Relaxed crystal structures

Ba2CrS4 (Pnma), relaxed in HSE06:
{"group": "Pnma", "cell": {"a": 9.04, "b": 6.746, "c": 12.301}, "sites": [["Ba", "4c", 0.633, 0.25, 0.4178], ["Ba", "4c", 0.9772, 0.25, 0.672], ["Cr", "4c", 0.228, 0.25, 0.4266], ["S", "4c", 0.9901, 0.25, 0.4058], ["S", "4c", 0.3068, 0.25, 0.5938], ["S", "8d", 0.3297, 0.9939, 0.3545]]}

CrS2 (P63/mmc), relaxed in r2SCAN:
{"group": "P6_3/mmc", "cell": {"a": 3.128, "c": 12.659}, "sites": [["Cr", "2c", "1/3", "2/3", 0.25], ["S", "4f", "1/3", "2/3", 0.6354]]}

BaCrS3 (P212121), relaxed in r2SCAN:
{"group": "P2_12_12_1", "cell": {"a": 5.653, "b": 6.585, "c": 14.623}, "sites": [["Ba", "4a", 0.2564, 0.8361, 0.3665], ["Cr", "4a", 0.6799, 0.3005, 0.426], ["S", "4a", 0.7855, 0.1906, 0.5632], ["S", "4a", 0.7502, 0.0914, 0.3169], ["S", "4a", 0.7558, 0.617, 0.408]]}

Ba3Cr2S7 (P21/m), relaxed in r2SCAN:
{"group": "P2_1/m", "cell": {"a": 6.342, "b": 6.672, "c": 15.526, "beta": 95.87}, "sites": [["Ba", "2e", 0.1949, 0.75, 0.9891], ["Ba", "2e", 0.7218, 0.75, 0.2156], ["Ba", "2e", 0.3009, 0.75, 0.4319], ["Cr", "2e", 0.3074, 0.25, 0.1373], ["Cr", "2e", 0.6211, 0.25, 0.3411], ["S", "2e", 0.3088, 0.25, -0.0072], ["S", "2e", 0.6411, 0.25, 0.1958], ["S", "2e", 0.3241, 0.25, 0.3935], ["S", "4f", 0.144, 0.9833, 0.1651], ["S", "4f", 0.7808, 0.9859, 0.3927]]}

BaCrS3 (Immm), relaxed in r2SCAN:
{"group": "Immm", "cell": {"a": 6.685, "b": 8.79, "c": 8.856}, "sites": [["Ba", "4i", 0, 0, 0.2497], ["Cr", "4g", 0, 0.3496, 0], ["S", "4j", 0.5, 0, 0.3006], ["S", "8n", 0.2586, 0.2133, 0]]}

BaCr2S5 (Fd-3m), relaxed in r2SCAN:
{"group": "Fd-3m", "origin": 2, "cell": {"a": 14.756}, "sites": [["Ba", "16d", 0.5, 0.5, 0.5], ["Cr", "32e", 0.2048, 0.2048, 0.2048], ["S", "32e", 0.289, 0.289, 0.289], ["S", "48f", 0.301, 0.125, 0.125]]}
